Relaxed structures: LuScSe2O6F2

In LuScSe2O6F2, every Lu atom was replaced by Al, Ga, Y or In. Each began in the structure of LuScSe2O6F2, and the atoms and the lattice relaxed within its symmetry.

LuScSe2O6F2 (Pm), relaxed in r2SCAN:
{"group": "Pm", "cell": {"a": 4.206, "b": 6.774, "c": 6.4, "beta": 94.11}, "sites": [["F", "1a", 0.4665, 0, 0.8715], ["F", "1b", 0.5394, 0.5, 0.1432], ["Lu", "1b", 0.0392, 0.5, 0.1233], ["O", "1a", 0.9252, 0, 0.5384], ["O", "1b", 0.0929, 0.5, 0.4705], ["O", "2c", 0.0347, 0.1758, 0.1748], ["O", "2c", 0.9524, 0.3176, 0.8185], ["Sc", "1a", 0.9629, 0, 0.8717], ["Se", "1a", 0.1811, 0, 0.3497], ["Se", "1b", 0.8186, 0.5, 0.6449]]}

LuScSe2O6F2 (Pm), relaxed in PBEsol:
{"group": "Pm", "cell": {"a": 4.196, "b": 6.768, "c": 6.372, "beta": 95.67}, "sites": [["F", "1a", 0.4633, 0, 0.8687], ["F", "1b", 0.5439, 0.5, 0.1509], ["Lu", "1b", 0.0414, 0.5, 0.1223], ["O", "1a", 0.9109, 0, 0.5367], ["O", "1b", 0.1098, 0.5, 0.4729], ["O", "2c", 0.0359, 0.1763, 0.1734], ["O", "2c", 0.9493, 0.3168, 0.8183], ["Sc", "1a", 0.9603, 0, 0.8722], ["Se", "1a", 0.1778, 0, 0.3556], ["Se", "1b", 0.8223, 0.5, 0.6373]]}

ScAlSe2O6F2 (Pm), unstable to distortion according to a learned potential, relaxed in PBEsol:
{"group": "Pm", "cell": {"a": 3.928, "b": 6.424, "c": 6.203, "beta": 92.33}, "sites": [["Al", "1b", 0.0412, 0.5, 0.1256], ["F", "1a", 0.4632, 0, 0.8735], ["F", "1b", 0.5272, 0.5, 0.1196], ["O", "1a", 0.8927, 0, 0.5445], ["O", "1b", 0.096, 0.5, 0.4409], ["O", "2c", 0.0189, 0.1904, 0.1759], ["O", "2c", 0.9889, 0.3211, 0.8301], ["Sc", "1a", 0.9611, 0, 0.8843], ["Se", "1a", 0.1799, 0, 0.3533], ["Se", "1b", 0.823, 0.5, 0.6463]]}

ScGaSe2O6F2 (Pm), unstable to distortion according to a learned potential, relaxed in PBEsol:
{"group": "Pm", "cell": {"a": 3.997, "b": 6.496, "c": 6.23, "beta": 92.98}, "sites": [["F", "1a", 0.4607, 0, 0.8731], ["F", "1b", 0.5321, 0.5, 0.1211], ["Ga", "1b", 0.0398, 0.5, 0.1251], ["O", "1a", 0.8937, 0, 0.5439], ["O", "1b", 0.1129, 0.5, 0.4491], ["O", "2c", 0.0168, 0.186, 0.1755], ["O", "2c", 0.9819, 0.3198, 0.8276], ["Sc", "1a", 0.9584, 0, 0.8828], ["Se", "1a", 0.1766, 0, 0.3555], ["Se", "1b", 0.8285, 0.5, 0.6433]]}

ScInSe2O6F2 (Pm), relaxed in PBEsol:
{"group": "Pm", "cell": {"a": 4.169, "b": 6.694, "c": 6.316, "beta": 95.76}, "sites": [["F", "1a", 0.4586, 0, 0.8676], ["F", "1b", 0.5431, 0.5, 0.1433], ["In", "1b", 0.0428, 0.5, 0.1241], ["O", "1a", 0.901, 0, 0.5372], ["O", "1b", 0.1299, 0.5, 0.4726], ["O", "2c", 0.0292, 0.1773, 0.1732], ["O", "2c", 0.9525, 0.3177, 0.8202], ["Sc", "1a", 0.9559, 0, 0.8753], ["Se", "1a", 0.175, 0, 0.3595], ["Se", "1b", 0.8302, 0.5, 0.6336]]}

ScGaSe2O6F2 (Pm), held on the lattice of LuScSe2O6F2, relaxed in r2SCAN:
{"group": "Pm", "cell": {"a": 4.206, "b": 6.773, "c": 6.399, "beta": 94.11}, "sites": [["F", "1a", 0.4699, 0, 0.8706], ["F", "1b", 0.5041, 0.5, 0.1284], ["Ga", "1b", 0.0554, 0.5, 0.1368], ["O", "1a", 0.9222, 0, 0.5393], ["O", "1b", 0.0851, 0.5, 0.4519], ["O", "2c", 0.0229, 0.1815, 0.1719], ["O", "2c", 0.9741, 0.3232, 0.8282], ["Sc", "1a", 0.966, 0, 0.8749], ["Se", "1a", 0.1722, 0, 0.347], ["Se", "1b", 0.831, 0.5, 0.6509]]}

ScGaSe2O6F2 (Pm), held on the lattice of LuScSe2O6F2, relaxed in PBEsol:
{"group": "Pm", "cell": {"a": 4.196, "b": 6.768, "c": 6.372, "beta": 95.67}, "sites": [["F", "1a", 0.4678, 0, 0.8687], ["F", "1b", 0.5096, 0.5, 0.1301], ["Ga", "1b", 0.0537, 0.5, 0.1288], ["O", "1a", 0.9108, 0, 0.5399], ["O", "1b", 0.0975, 0.5, 0.4532], ["O", "2c", 0.0244, 0.1811, 0.1715], ["O", "2c", 0.9716, 0.3229, 0.8305], ["Sc", "1a", 0.9648, 0, 0.8774], ["Se", "1a", 0.1705, 0, 0.354], ["Se", "1b", 0.8334, 0.5, 0.644]]}
